Relaxed point defects in CaTiGeO5 (C2/c)

Each is one defect in a periodic cell, named by the atoms that it adds and removes. Nearby atoms may have rearranged, and its site needn't be the most stable one. Unless it was free, the lattice is the bulk crystal's, which may come from another functional.

P in place of one Ge atom (Ca10Ge9O50PTi10, atomic moments summing to 0.6 μB), loosely relaxed in r2SCAN:
80
Lattice="6.2123 4.4406 -6.5213 7.1282 4.4406 6.5455 10.0054 -4.4406 0.0182" pbc="T T T"
Ti 6.209 4.424 -6.496
O 15.467 0.615 -4.896
Ca 8.791 2.893 -4.883
Ge 12.166 1.64 -4.847
O 4.328 2.596 -3.963
O 10.988 2.618 -3.964
O 12.924 0.578 -3.657
O 9.598 5.024 -3.678
Ti 14.787 -0.013 -3.219
Ti 11.453 4.44 -3.236
O 13.312 3.795 -2.86
O 9.968 -0.562 -2.835
O 6.624 3.872 -2.835
O 8.559 1.835 -2.527
O 15.232 1.807 -2.498
O 11.978 6.218 -2.493
Ca 14.34 5.875 -1.965
Ca 10.814 1.526 -1.744
Ca 17.455 1.56 -1.681
Ge 20.818 2.844 -1.659
Ge 10.71 -1.613 -1.625
O 7.467 -0.565 -1.551
O 14.088 -0.578 -1.599
Ca 4.078 1.577 -1.642
Ge 7.407 2.838 -1.632
Ge 14.07 2.797 -1.604
O 10.798 3.817 -1.583
O 17.579 3.812 -1.501
O 9.612 -2.609 -0.691
O 6.285 1.858 -0.676
O 9.689 6.334 -0.67
O 11.492 -0.457 -0.556
O 12.935 1.885 -0.611
O 14.893 3.976 -0.588
O 8.2 4.064 -0.633
O 16.314 6.295 -0.639
O 4.809 -0.472 -0.529
O 21.527 3.97 -0.5
Ti 6.577 -0.016 -0.013
Ti 16.712 4.422 0.018
Ti 10.025 4.563 -0.026
Ti 13.302 0.021 0.063
O 1.845 0.472 0.53
O 15.151 0.48 0.591
O 11.83 4.868 0.623
O 18.522 4.933 0.613
O 13.683 -1.855 0.68
O 7.052 -1.82 0.699
O 8.52 0.536 0.746
O 10.196 2.502 0.727
O 17.06 2.581 0.723
O 13.726 7.045 0.75
P 8.776 2.012 1.07
O 5.901 0.624 1.643
O 12.553 0.587 1.644
O 9.248 5.035 1.612
Ge 2.576 1.624 1.656
Ge 15.933 1.622 1.683
Ca 19.262 2.919 1.696
O 15.909 5.033 1.657
Ge 12.618 6.047 1.681
Ca 9.203 -1.46 1.807
Ca 5.731 2.94 1.81
Ca 12.493 2.864 1.76
O 8.199 2.554 2.404
O 11.419 -1.846 2.576
O 14.783 2.607 2.603
O 16.732 0.55 2.845
O 13.377 4.98 2.875
O 10.025 0.488 3.034
Ti 11.704 0.036 3.274
Ti 8.579 4.494 3.315
Ti 15.237 4.452 3.275
O 13.898 -0.605 3.611
O 10.437 3.919 3.724
O 12.352 1.845 4.003
O 19.002 1.835 4.007
Ca 14.549 1.529 4.879
Ge 11.186 2.821 4.889
O 7.903 3.766 4.865

P in place of one Ge atom (Ca24Ge23O120PTi24, charge +1), relaxed in r2SCAN:
192
Lattice="0.9159 0 13.0668 9.5474 -8.8813 -6.5152 9.5474 8.8813 -6.5152" pbc="T T T"
O 18.375 0.616 -11.398
O 15.81 0.519 -10.258
Ti 17.658 0.008 -9.766
Ti 14.317 4.44 -9.759
O 14.729 -2.599 -9.074
O 13.6 -5.037 -8.143
Ge 13.598 -1.623 -8.129
O 16.94 -0.587 -8.133
Ca 13.61 1.535 -8.142
O 13.602 3.844 -8.136
O 12.455 -2.591 -7.189
O 15.798 1.845 -7.189
O 11.03 -4.947 -7.011
O 14.371 -0.514 -6.994
O 11.026 3.931 -6.997
Ti 9.545 -8.874 -6.513
Ti 12.886 -4.441 -6.521
Ti 16.217 -0.001 -6.499
Ti 12.878 4.438 -6.5
O 14.727 -3.925 -6.015
O 11.362 0.464 -5.979
O 18.06 0.522 -6
O 16.63 -1.844 -5.807
O 13.273 2.578 -5.826
O 9.958 7.043 -5.822
O 9.81 -1.946 -5.692
Ca 8.829 -5.962 -4.883
O 12.171 -3.839 -4.876
P 8.829 -2.831 -4.881
Ge 15.496 -2.821 -4.869
O 8.829 0.599 -4.882
O 15.496 0.598 -4.866
Ge 12.149 1.601 -4.874
Ca 8.827 2.91 -4.882
Ca 15.491 2.895 -4.869
O 12.163 5.039 -4.875
Ge 8.828 6.064 -4.882
Ca 12.142 -1.549 -4.845
O 7.848 -1.945 -4.073
O 11.026 -6.252 -3.949
O 9.579 -3.757 -3.903
O 14.363 -1.849 -3.922
O 11.027 2.594 -3.935
O 7.697 7.043 -3.942
O 6.296 0.464 -3.784
O 12.932 0.513 -3.725
O 9.595 4.955 -3.741
Ti 11.505 -4.43 -3.241
Ti 8.149 0.029 -3.23
Ti 14.781 -0.001 -3.238
Ti 11.436 4.443 -3.244
O 6.624 -4.947 -2.753
O 6.63 3.931 -2.766
O 9.955 8.38 -2.754
O 13.279 -4.948 -2.726
O 9.975 -0.493 -2.742
O 16.624 -0.507 -2.738
O 13.29 3.936 -2.745
O 8.521 -7.022 -2.562
O 5.202 -2.592 -2.576
O 8.52 1.838 -2.553
O 11.851 6.291 -2.557
O 11.855 -2.588 -2.546
O 15.2 1.854 -2.543
O 10.642 -4.993 -1.673
O 7.394 -0.639 -1.654
Ca 10.716 -7.326 -1.618
Ge 7.384 -6.062 -1.61
Ca 7.371 -2.925 -1.576
Ca 14.074 -2.884 -1.591
Ge 4.06 -1.624 -1.636
Ge 10.726 -1.612 -1.598
Ge 17.398 -1.612 -1.6
O 14.059 -0.586 -1.598
Ca 4.046 1.536 -1.622
Ca 10.739 1.548 -1.597
Ca 17.402 1.556 -1.595
Ge 7.387 2.829 -1.616
Ge 14.05 2.816 -1.617
O 10.725 3.846 -1.611
Ca 7.392 5.989 -1.616
Ge 10.723 7.271 -1.614
O 2.929 -2.6 -0.69
O 9.584 -2.586 -0.669
O 16.271 -2.592 -0.656
O 6.26 1.831 -0.697
O 9.596 6.288 -0.671
O 12.934 1.857 -0.645
O 8.146 -4.957 -0.457
O 4.833 -0.518 -0.496
O 11.497 -0.509 -0.456
O 18.165 -0.501 -0.46
O 8.16 3.926 -0.474
O 14.842 3.934 -0.488
Ti 9.998 -4.435 0.019
Ti 6.673 -0.013 0.003
Ti 13.348 0.002 0.036
Ti 10.011 4.444 0.023
O 5.184 -3.942 0.515
O 11.85 -3.928 0.498
O 1.845 0.519 0.495
O 8.519 0.506 0.502
O 15.193 0.526 0.524
O 11.858 4.946 0.521
O 10.414 -6.277 0.696
O 7.081 -1.856 0.705
O 13.759 -1.845 0.72
O 3.75 2.601 0.7
O 10.418 2.591 0.713
O 17.093 2.629 0.737
Ge 12.622 -2.828 1.649
Ca 2.615 -1.535 1.633
O 5.955 0.585 1.627
Ge 2.607 1.63 1.634
Ca 5.962 2.894 1.625
Ge 9.287 -7.253 1.652
Ca 12.626 -5.986 1.658
O 9.285 -3.836 1.651
Ge 5.951 -2.829 1.654
Ca 9.289 -1.536 1.651
Ca 15.96 -1.536 1.669
O 12.62 0.585 1.676
Ge 9.286 1.612 1.651
Ge 15.964 1.629 1.668
Ca 12.606 2.895 1.681
O 9.286 5.038 1.651
Ge 12.626 6.061 1.656
Ca 9.288 7.347 1.652
O 8.159 -6.277 2.606
O 11.492 -1.854 2.599
O 4.814 -1.846 2.582
O 8.154 2.591 2.588
O 14.822 2.601 2.603
O 11.491 7.038 2.594
O 10.061 -8.359 2.789
O 6.723 -3.928 2.807
O 13.389 -3.939 2.789
O 3.38 0.528 2.778
O 10.055 0.508 2.802
O 6.715 4.946 2.783
O 13.392 4.957 2.804
Ti 8.576 -4.435 3.283
Ti 5.224 0.002 3.267
Ti 11.9 -0.011 3.302
Ti 8.562 4.444 3.279
O 10.429 -4.957 3.757
O 7.075 -0.51 3.758
O 13.741 -0.517 3.798
O 10.414 3.925 3.775
O 5.639 1.857 3.948
O 12.323 -7.036 3.977
O 8.991 -2.586 3.972
O 12.314 1.831 4.001
O 8.978 6.287 3.974
Ge 11.188 -6.062 4.913
Ca 4.502 -2.883 4.894
Ca 11.205 -2.924 4.874
Ge 7.849 -1.612 4.9
O 4.512 -0.586 4.9
Ca 7.833 1.547 4.899
Ge 4.521 2.816 4.92
Ge 11.186 2.829 4.92
O 7.849 3.845 4.914
Ca 11.185 5.989 4.918
O 7.934 -4.992 4.977
O 11.181 -0.638 4.958
O 3.371 1.854 5.846
O 10.051 -7.022 5.863
O 6.721 -2.588 5.85
O 10.054 1.837 5.858
O 1.949 -0.505 6.04
O 8.6 -0.493 6.043
O 5.283 3.935 6.047
Ti 7.068 -4.431 6.543
Ti 3.791 -0.001 6.542
Ti 10.425 0.028 6.537
Ti 7.137 4.441 6.547
O 5.641 0.512 7.028
O 8.977 4.953 7.046
O 8.995 -3.762 7.212
O 4.211 -1.848 7.225
O 7.546 2.593 7.237
Ca 6.437 -1.549 8.143
O 6.399 -3.839 8.179
O 3.078 0.598 8.169
Ge 6.424 1.601 8.177
O 6.408 5.038 8.178
O 5.3 2.578 9.129
Ti 2.357 -0.001 9.803
Ti 5.695 4.439 9.803
O 4.202 -0.514 10.299
O 1.633 -0.588 11.436

P in place of one Ge atom (Ca10Ge9O50PTi10, charge +1), loosely relaxed in HSE06:
80
Lattice="6.2123 4.4406 -6.5213 7.1282 4.4406 6.5455 10.0054 -4.4406 0.0182" pbc="T T T"
O 15.503 0.583 -4.887
Ge 12.162 1.623 -4.888
Ca 8.806 2.886 -4.861
O 4.372 2.586 -3.946
O 11.041 2.599 -3.937
O 12.944 0.509 -3.772
O 9.6 4.967 -3.733
Ti 8.122 -0.004 -3.251
Ti 14.778 -0.002 -3.255
Ti 11.432 4.432 -3.229
O 9.972 -0.521 -2.767
O 6.604 3.927 -2.756
O 13.268 3.934 -2.716
O 8.52 1.848 -2.563
O 15.165 1.849 -2.565
O 11.856 6.285 -2.555
Ca 10.747 1.527 -1.662
O 17.32 3.9 -1.663
Ge 10.724 -1.617 -1.614
O 14.057 -0.579 -1.617
Ca 4.067 1.567 -1.636
Ca 17.374 1.57 -1.626
Ge 7.395 2.831 -1.63
Ge 14.048 2.817 -1.599
Ge 20.749 2.823 -1.594
O 10.727 3.82 -1.577
Ca 14.051 5.964 -1.572
O 7.486 -0.539 -1.549
O 9.611 -2.608 -0.679
O 6.283 1.849 -0.671
O 12.922 1.84 -0.659
O 9.613 6.279 -0.677
O 16.266 6.3 -0.653
O 4.868 -0.514 -0.524
O 11.503 -0.513 -0.492
O 14.833 3.921 -0.471
O 21.511 3.943 -0.481
O 8.16 3.955 -0.511
Ti 6.615 0.007 0.014
Ti 13.349 -0.006 0.015
Ti 16.667 4.442 0.03
Ti 9.964 4.469 0.009
Ti 13.349 8.866 0.021
O 1.833 0.494 0.521
O 15.169 0.515 0.535
O 18.51 4.968 0.518
O 11.811 4.891 0.576
O 13.745 -1.852 0.709
O 7.08 -1.814 0.715
O 8.527 0.674 0.703
O 17.077 2.602 0.706
O 13.713 7.011 0.7
O 10.251 2.49 0.829
Ca 9.29 -1.549 1.65
Ge 2.615 1.615 1.637
Ca 5.982 2.875 1.604
O 9.285 5.032 1.648
O 5.931 0.577 1.654
O 12.63 0.583 1.656
P 9.287 1.607 1.658
Ge 15.97 1.605 1.659
Ca 12.615 2.869 1.675
Ca 19.287 2.905 1.668
O 15.958 5.026 1.663
Ge 12.61 6.025 1.665
O 8.318 2.492 2.476
O 11.497 -1.816 2.579
O 10.052 0.684 2.621
O 14.864 2.58 2.637
O 16.772 0.463 2.739
O 13.415 4.935 2.795
Ti 11.967 0.003 3.288
Ti 8.599 4.469 3.298
O 13.721 -0.513 3.818
O 10.414 3.951 3.807
O 18.972 1.826 3.992
O 12.309 1.852 3.977
Ge 11.174 2.818 4.915
O 7.846 3.818 4.878
Ca 14.523 1.576 4.961

P in place of one Ge atom (Ca10Ge9O50PTi10, atomic moments summing to 0.9 μB), loosely relaxed in HSE06:
80
Lattice="6.2123 4.4406 -6.5213 7.1282 4.4406 6.5455 10.0054 -4.4406 0.0182" pbc="T T T"
O 15.497 0.583 -4.891
Ge 12.171 1.606 -4.889
Ca 8.835 2.886 -4.886
O 4.378 2.587 -3.948
O 11.052 2.59 -3.932
O 12.927 0.481 -3.757
O 9.58 4.966 -3.712
Ti 14.773 -0.004 -3.252
Ti 11.443 4.442 -3.254
Ti 8.113 -0.016 -3.231
O 9.996 -0.525 -2.799
O 6.614 3.959 -2.775
O 13.275 3.937 -2.707
O 15.157 1.847 -2.562
O 8.516 1.856 -2.576
O 11.863 6.289 -2.533
Ca 10.74 1.53 -1.673
O 17.322 3.888 -1.669
Ge 10.729 -1.618 -1.631
O 7.516 -0.572 -1.614
O 14.056 -0.583 -1.616
Ca 4.091 1.539 -1.609
Ca 17.377 1.578 -1.635
Ge 7.388 2.848 -1.645
Ge 14.041 2.812 -1.593
Ge 20.752 2.827 -1.588
O 10.721 3.81 -1.559
Ca 14.048 5.963 -1.574
O 9.619 -2.609 -0.692
O 12.908 1.833 -0.664
O 6.246 1.916 -0.709
O 9.608 6.288 -0.678
O 16.239 6.268 -0.68
O 4.766 -0.496 -0.51
O 11.497 -0.513 -0.5
O 14.822 3.905 -0.458
O 21.51 3.944 -0.471
O 8.164 3.971 -0.522
Ti 6.659 0.018 0.028
Ti 13.341 -0.01 0.019
Ti 16.657 4.448 0.049
Ti 9.971 4.47 -0.012
O 1.827 0.501 0.531
O 15.164 0.515 0.524
O 18.507 4.943 0.523
O 11.82 4.904 0.566
O 7.122 -1.884 0.742
O 13.737 -1.846 0.722
O 8.598 0.675 0.709
O 17.078 2.592 0.699
O 13.724 7.019 0.703
O 10.282 2.516 0.856
Ca 9.273 -1.541 1.64
Ca 5.998 2.874 1.561
O 9.285 5.037 1.647
O 15.97 5.036 1.644
O 5.905 0.61 1.709
O 12.627 0.583 1.654
Ge 2.61 1.617 1.65
P 9.317 1.618 1.666
Ge 15.97 1.599 1.653
Ca 12.614 2.872 1.682
Ca 19.277 2.893 1.679
Ge 12.616 6.031 1.66
O 8.321 2.497 2.463
O 11.488 -1.81 2.578
O 14.858 2.573 2.614
O 16.77 0.45 2.725
O 10.069 0.719 2.66
O 13.414 4.933 2.783
Ti 11.961 0.014 3.309
Ti 8.613 4.462 3.286
O 13.723 -0.505 3.828
O 10.403 3.91 3.77
O 12.312 1.848 3.991
O 18.986 1.819 3.996
Ge 11.166 2.817 4.931
O 7.847 3.82 4.877
Ca 14.508 1.584 4.995
Ti 7.139 4.433 6.54

P in place of one Ge atom (Ca10Ge9O50PTi10, charge -1), loosely relaxed in HSE06:
80
Lattice="6.2123 4.4406 -6.5213 7.1282 4.4406 6.5455 10.0054 -4.4406 0.0182" pbc="T T T"
Ti 6.243 4.413 -6.481
O 15.564 0.566 -4.85
Ge 12.185 1.615 -4.821
Ca 8.808 2.873 -4.848
O 4.37 2.588 -3.94
O 11.011 2.601 -3.931
O 12.974 0.544 -3.688
O 9.605 5.008 -3.691
Ti 8.098 0.05 -3.233
Ti 11.465 4.427 -3.24
Ti 14.903 -0.064 -3.147
O 13.333 3.787 -2.88
O 9.944 -0.548 -2.785
O 6.568 3.785 -2.568
O 8.521 1.838 -2.487
O 15.237 1.799 -2.491
O 11.993 6.222 -2.506
Ca 14.399 5.86 -2.124
Ca 4.046 1.566 -1.655
Ca 10.795 1.551 -1.707
Ca 17.456 1.619 -1.708
Ge 10.869 7.306 -1.665
Ge 10.716 -1.614 -1.621
O 7.428 -0.586 -1.553
O 14.019 -0.575 -1.59
Ge 14.072 2.794 -1.617
O 10.865 3.855 -1.583
O 17.585 3.848 -1.49
Ge 7.513 2.778 -1.314
O 8.316 4.295 -0.76
O 9.645 -2.613 -0.663
O 6.15 1.752 -0.726
O 16.291 6.266 -0.659
O 12.945 1.885 -0.62
O 14.907 3.976 -0.626
O 9.77 6.414 -0.613
O 4.766 -0.522 -0.507
O 11.482 -0.458 -0.546
O 21.592 4.011 -0.523
Ti 6.531 -0.028 -0.02
Ti 16.704 4.423 0.029
Ti 10.037 4.6 -0.042
Ti 13.292 0.02 0.056
O 1.878 0.462 0.522
O 15.135 0.475 0.609
O 10.082 2.544 0.595
O 11.861 4.871 0.635
O 7.033 -1.841 0.701
O 13.665 -1.842 0.696
O 8.446 0.536 0.739
O 17.041 2.592 0.728
O 18.487 4.937 0.655
P 8.605 2.073 0.793
O 13.748 7.059 0.792
O 5.878 0.61 1.648
O 12.536 0.596 1.638
O 9.295 5.057 1.626
Ge 2.582 1.611 1.658
Ge 15.916 1.634 1.68
Ca 19.294 2.926 1.708
O 15.905 5.025 1.678
Ge 12.641 6.036 1.691
Ca 9.193 -1.463 1.773
Ca 12.476 2.866 1.767
Ca 5.673 2.939 1.857
O 8.108 2.622 2.191
O 11.432 -1.856 2.577
O 14.784 2.61 2.61
O 16.732 0.565 2.825
O 13.387 4.945 2.857
O 10.038 0.456 3.031
Ti 11.696 0.039 3.268
Ti 8.554 4.476 3.261
O 13.929 -0.602 3.629
O 10.413 3.871 3.713
O 12.338 1.839 4.001
O 18.974 1.826 3.99
O 7.918 3.751 4.828
Ca 14.564 1.546 4.869
Ge 11.165 2.8 4.89

F in place of one O atom (Ca10FGe10O49Ti10, charge -1), loosely relaxed in r2SCAN:
80
Lattice="6.2123 4.4406 -6.5213 7.1282 4.4406 6.5455 10.0054 -4.4406 0.0182" pbc="T T T"
Ti 6.227 4.448 -6.497
O 15.452 0.577 -4.914
Ca 8.875 2.883 -4.884
Ge 12.244 1.591 -4.833
O 4.437 2.586 -3.859
O 11.096 2.553 -3.905
O 9.668 4.896 -3.774
O 12.904 0.389 -3.741
Ti 14.793 0.028 -3.208
Ti 11.592 4.398 -3.167
O 9.951 -0.522 -2.775
O 6.663 3.929 -2.809
O 15.144 1.813 -2.681
O 8.543 1.823 -2.606
O 13.33 3.912 -2.608
O 11.866 6.268 -2.534
Ge 7.383 2.786 -1.677
Ge 10.748 -1.605 -1.631
O 7.419 -0.639 -1.638
O 14.131 -0.619 -1.582
Ca 4.064 1.534 -1.633
Ca 17.332 1.527 -1.636
Ca 10.815 1.55 -1.64
Ge 20.705 2.797 -1.603
O 17.429 3.833 -1.619
O 10.733 3.851 -1.581
Ca 14.044 6.002 -1.551
Ge 14.406 2.959 -1.381
O 9.494 6.264 -0.772
O 9.63 -2.581 -0.669
O 6.268 1.789 -0.729
O 13.07 1.847 -0.675
O 16.28 6.218 -0.689
O 4.825 -0.564 -0.481
O 11.539 -0.472 -0.532
O 8.1 3.884 -0.505
O 21.462 3.888 -0.44
Ti 6.676 -0.023 0.016
Ti 13.384 0.075 -0.012
Ti 9.911 4.437 0.002
Ti 16.868 4.426 0.065
F 13.626 4.493 0.156
O 1.857 0.498 0.504
O 8.525 0.491 0.49
O 15.265 0.489 0.526
O 18.596 4.961 0.511
O 7.124 -1.872 0.716
O 13.784 -1.86 0.71
O 10.395 2.596 0.699
O 17.14 2.6 0.761
O 11.421 5.201 0.752
O 13.766 7.066 0.756
O 6.015 0.562 1.649
O 12.652 0.608 1.647
Ge 2.682 1.585 1.644
Ge 9.275 1.601 1.642
Ca 19.462 2.794 1.63
Ca 5.941 2.882 1.649
Ca 12.613 2.935 1.573
O 8.996 4.989 1.617
O 15.936 4.974 1.578
Ca 9.312 -1.569 1.661
Ge 15.993 1.607 1.681
Ge 12.653 6.055 1.675
O 14.813 2.599 2.548
O 11.531 -1.872 2.583
O 8.142 2.553 2.608
O 10.087 0.49 2.752
O 13.377 4.936 2.833
O 16.631 0.532 2.932
Ti 11.929 -0.014 3.248
Ti 8.531 4.428 3.293
Ti 15.229 4.408 3.284
O 13.773 -0.531 3.749
O 10.384 3.91 3.778
O 12.333 1.831 3.968
O 19.002 1.835 3.986
Ca 14.586 1.5 4.85
Ge 11.184 2.794 4.895
O 7.8 3.818 4.92

F in place of one O atom (Ca10FGe10O49Ti10, atomic moments summing to 0.8 μB), loosely relaxed in r2SCAN:
80
Lattice="6.2123 4.4406 -6.5213 7.1282 4.4406 6.5455 10.0054 -4.4406 0.0182" pbc="T T T"
Ti 6.22 4.429 -6.514
O 15.495 0.545 -4.906
Ge 12.221 1.621 -4.853
Ca 8.832 2.906 -4.846
O 4.376 2.547 -3.941
O 11.079 2.57 -3.91
O 12.912 0.421 -3.775
O 9.635 4.92 -3.76
Ti 14.778 -0.024 -3.243
Ti 11.486 4.415 -3.198
O 9.953 -0.523 -2.733
O 15.14 1.804 -2.73
O 6.619 3.93 -2.744
O 8.507 1.841 -2.555
O 13.296 3.941 -2.592
O 11.834 6.29 -2.566
Ge 10.722 -1.635 -1.604
O 7.39 -0.618 -1.62
O 14.037 -0.606 -1.605
Ca 4.04 1.541 -1.61
Ca 10.702 1.516 -1.584
Ca 17.323 1.553 -1.584
Ge 7.385 2.818 -1.607
Ge 20.708 2.803 -1.584
O 10.68 3.823 -1.619
O 17.227 3.855 -1.593
Ca 14.049 6.02 -1.632
Ge 14.155 2.763 -1.538
O 9.581 -2.624 -0.689
O 6.246 1.835 -0.677
O 12.897 1.81 -0.659
O 9.555 6.273 -0.677
O 16.273 6.313 -0.631
O 4.837 -0.511 -0.471
O 21.507 3.895 -0.457
O 11.471 -0.555 -0.427
O 8.13 3.916 -0.444
F 14.673 4.25 -0.218
Ti 6.676 0.005 0.026
Ti 13.331 0.001 0.022
Ti 9.988 4.432 0.022
Ti 16.816 4.529 0.093
O 1.85 0.519 0.5
O 8.534 0.528 0.454
O 15.184 0.524 0.505
O 11.833 4.949 0.497
O 18.596 5.006 0.46
O 13.77 -1.852 0.737
O 7.128 -1.845 0.724
O 10.419 2.595 0.719
O 17.072 2.638 0.731
O 13.77 7.021 0.71
Ca 9.343 -1.569 1.594
Ge 9.277 1.608 1.635
Ca 5.965 2.886 1.621
O 9.286 5.03 1.647
Ge 12.63 6.04 1.636
O 6.015 0.567 1.672
O 12.601 0.576 1.689
Ge 2.64 1.604 1.654
Ge 15.954 1.621 1.654
Ca 12.588 2.882 1.688
Ca 19.317 2.862 1.682
O 16.056 5.05 1.711
O 11.511 -1.875 2.635
O 8.157 2.584 2.589
O 14.818 2.589 2.595
O 10.034 0.485 2.764
O 16.724 0.502 2.782
O 13.417 4.921 2.754
Ti 11.873 -0.008 3.289
Ti 8.562 4.434 3.284
Ti 15.234 4.42 3.311
O 10.423 3.939 3.776
O 13.681 -0.507 3.857
O 12.292 1.84 3.988
O 18.98 1.842 3.983
Ca 14.499 1.52 4.949
Ge 11.183 2.84 4.927
O 7.862 3.841 4.896

F in place of one O atom (Ca24FGe24O119Ti24, charge +1), relaxed in r2SCAN:
192
Lattice="0.9159 0 13.0668 9.5474 -8.8813 -6.5152 9.5474 8.8813 -6.5152" pbc="T T T"
F 18.376 0.644 -11.398
O 15.834 0.507 -10.287
Ti 17.586 -0.064 -9.626
O 14.736 -2.594 -9.078
O 13.603 -5.038 -8.141
Ge 13.6 -1.622 -8.138
O 16.929 -0.641 -8.108
Ca 13.587 1.542 -8.124
O 13.601 3.843 -8.142
O 12.464 -2.6 -7.204
O 15.801 1.831 -7.194
O 11.032 -4.966 -7
O 14.371 -0.522 -6.987
O 11.036 3.928 -7.012
Ti 12.881 -4.443 -6.514
Ti 9.546 -0.002 -6.508
Ti 12.883 4.44 -6.508
Ti 16.169 0.027 -6.392
O 14.738 -3.918 -6.022
O 11.397 0.509 -6.018
O 18.046 0.506 -5.994
O 9.964 -1.845 -5.82
O 16.623 -1.832 -5.775
O 13.296 2.594 -5.814
O 9.963 7.052 -5.806
Ca 8.83 -5.946 -4.883
O 12.166 -3.847 -4.88
Ge 8.83 -2.822 -4.884
Ge 15.489 -2.826 -4.852
Ca 12.164 -1.543 -4.876
O 8.829 0.599 -4.885
Ge 12.162 1.618 -4.874
Ca 8.829 2.905 -4.885
O 12.164 5.033 -4.878
Ge 8.827 6.062 -4.883
O 15.489 0.617 -4.843
Ca 15.481 2.921 -4.838
O 7.695 -1.845 -3.95
O 7.693 7.053 -3.96
O 11.025 -6.293 -3.942
O 14.362 -1.847 -3.911
O 11.028 2.594 -3.938
O 6.261 0.508 -3.75
O 9.596 -3.93 -3.741
O 12.933 0.514 -3.729
O 9.596 4.958 -3.742
Ti 4.776 -4.444 -3.254
Ti 8.113 -0.003 -3.263
Ti 4.774 4.44 -3.259
Ti 11.45 -4.437 -3.245
Ti 14.747 -0.021 -3.158
Ti 11.439 4.438 -3.247
O 6.624 -4.967 -2.766
O 13.295 -4.954 -2.759
O 9.957 -0.517 -2.759
O 6.621 3.927 -2.754
O 9.928 8.367 -2.773
O 16.615 -0.504 -2.708
O 13.292 3.921 -2.749
O 8.506 -7.069 -2.564
O 5.195 -2.6 -2.564
O 8.526 1.839 -2.566
O 11.856 6.29 -2.562
O 11.858 -2.598 -2.55
O 15.182 1.832 -2.52
Ca 10.73 -7.336 -1.629
Ge 7.386 -6.073 -1.618
O 10.731 -5.039 -1.616
Ca 7.398 -2.914 -1.631
Ca 14.051 -2.916 -1.584
Ge 4.059 -1.622 -1.629
Ge 10.723 -1.622 -1.611
Ge 17.405 -1.621 -1.588
O 7.396 -0.61 -1.628
O 14.041 -0.611 -1.588
Ca 4.072 1.54 -1.643
Ca 10.719 1.539 -1.614
Ca 17.387 1.543 -1.584
Ge 7.396 2.813 -1.624
Ge 14.049 2.821 -1.592
O 10.72 3.843 -1.615
Ca 7.356 5.935 -1.558
Ge 10.716 7.262 -1.628
O 2.922 -2.595 -0.69
O 9.59 -2.601 -0.674
O 16.264 -2.593 -0.654
O 6.264 1.833 -0.689
O 12.915 1.845 -0.655
O 9.589 6.289 -0.677
O 8.164 -4.966 -0.486
O 4.829 -0.512 -0.492
O 11.486 -0.514 -0.465
O 8.158 3.914 -0.469
O 14.827 3.928 -0.458
O 18.193 -0.517 -0.442
Ti 10.004 -4.446 0.016
Ti 6.689 -0.014 -0.014
Ti 10.011 4.437 0.02
Ti 13.312 0.014 0.07
O 5.183 -3.933 0.501
O 11.854 -3.924 0.511
O 1.823 0.505 0.52
O 8.524 0.507 0.503
O 15.178 0.513 0.524
O 11.856 4.945 0.51
O 10.421 -6.293 0.706
O 7.092 -1.851 0.695
O 13.746 -1.836 0.729
O 3.751 2.589 0.689
O 10.42 2.594 0.713
O 17.099 2.589 0.727
Ca 12.639 -5.958 1.624
O 9.286 -3.854 1.65
Ge 5.959 -2.824 1.635
Ca 2.627 -1.548 1.642
O 5.965 0.601 1.629
Ge 2.621 1.621 1.637
Ge 9.287 1.615 1.649
Ca 5.96 2.904 1.624
O 9.285 5.037 1.649
Ge 12.633 6.058 1.638
Ca 9.29 7.335 1.65
Ge 9.287 -7.264 1.651
Ge 12.616 -2.821 1.663
Ca 9.289 -1.548 1.651
Ca 15.949 -1.548 1.657
O 12.614 0.603 1.671
Ge 15.953 1.621 1.66
Ca 12.611 2.908 1.677
O 8.152 -6.294 2.595
O 4.829 -1.839 2.569
O 11.485 -1.846 2.604
O 8.152 2.593 2.585
O 14.822 2.589 2.608
O 11.499 7.052 2.562
O 10.077 -8.373 2.781
O 6.719 -3.925 2.79
O 13.391 -3.931 2.797
O 3.398 0.512 2.77
O 10.054 0.511 2.797
O 6.714 4.941 2.793
O 13.384 4.964 2.805
Ti 5.262 0.011 3.227
Ti 8.57 -4.448 3.284
Ti 11.889 -0.009 3.314
Ti 8.562 4.435 3.279
O 10.411 -4.967 3.785
O 7.087 -0.518 3.763
O 13.747 -0.509 3.793
O 10.417 3.914 3.766
O 12.321 -7.05 3.982
O 8.985 -2.602 3.974
O 5.658 1.843 3.954
O 12.313 1.836 3.989
O 8.985 6.288 3.976
Ge 11.186 -6.074 4.92
O 7.844 -5.04 4.916
Ca 4.525 -2.915 4.883
Ca 11.18 -2.914 4.927
Ge 7.853 -1.623 4.911
O 4.529 -0.611 4.886
O 11.18 -0.608 4.926
Ca 7.851 1.538 4.913
Ge 4.524 2.82 4.891
Ge 11.178 2.815 4.923
O 7.856 3.841 4.916
Ca 11.216 5.937 4.861
O 3.391 1.833 5.82
O 10.067 -7.07 5.865
O 6.718 -2.598 5.85
O 10.047 1.84 5.863
O 1.957 -0.503 6.009
O 5.283 3.92 6.048
O 8.618 -0.516 6.056
Ti 7.125 -4.438 6.545
Ti 3.827 -0.02 6.457
Ti 7.134 4.437 6.547
O 8.979 -3.932 7.041
O 5.642 0.513 7.025
O 8.977 4.957 7.042
O 4.212 -1.845 7.209
O 7.547 2.593 7.238
O 3.088 0.618 8.144
O 6.409 -3.847 8.179
Ca 6.412 -1.544 8.174
Ge 6.411 1.616 8.173
O 6.41 5.032 8.177
O 5.278 2.593 9.113
Ti 2.407 0.03 9.694
O 4.204 -0.52 10.289
O 1.644 -0.64 11.408
Ti 0.987 -0.067 12.927
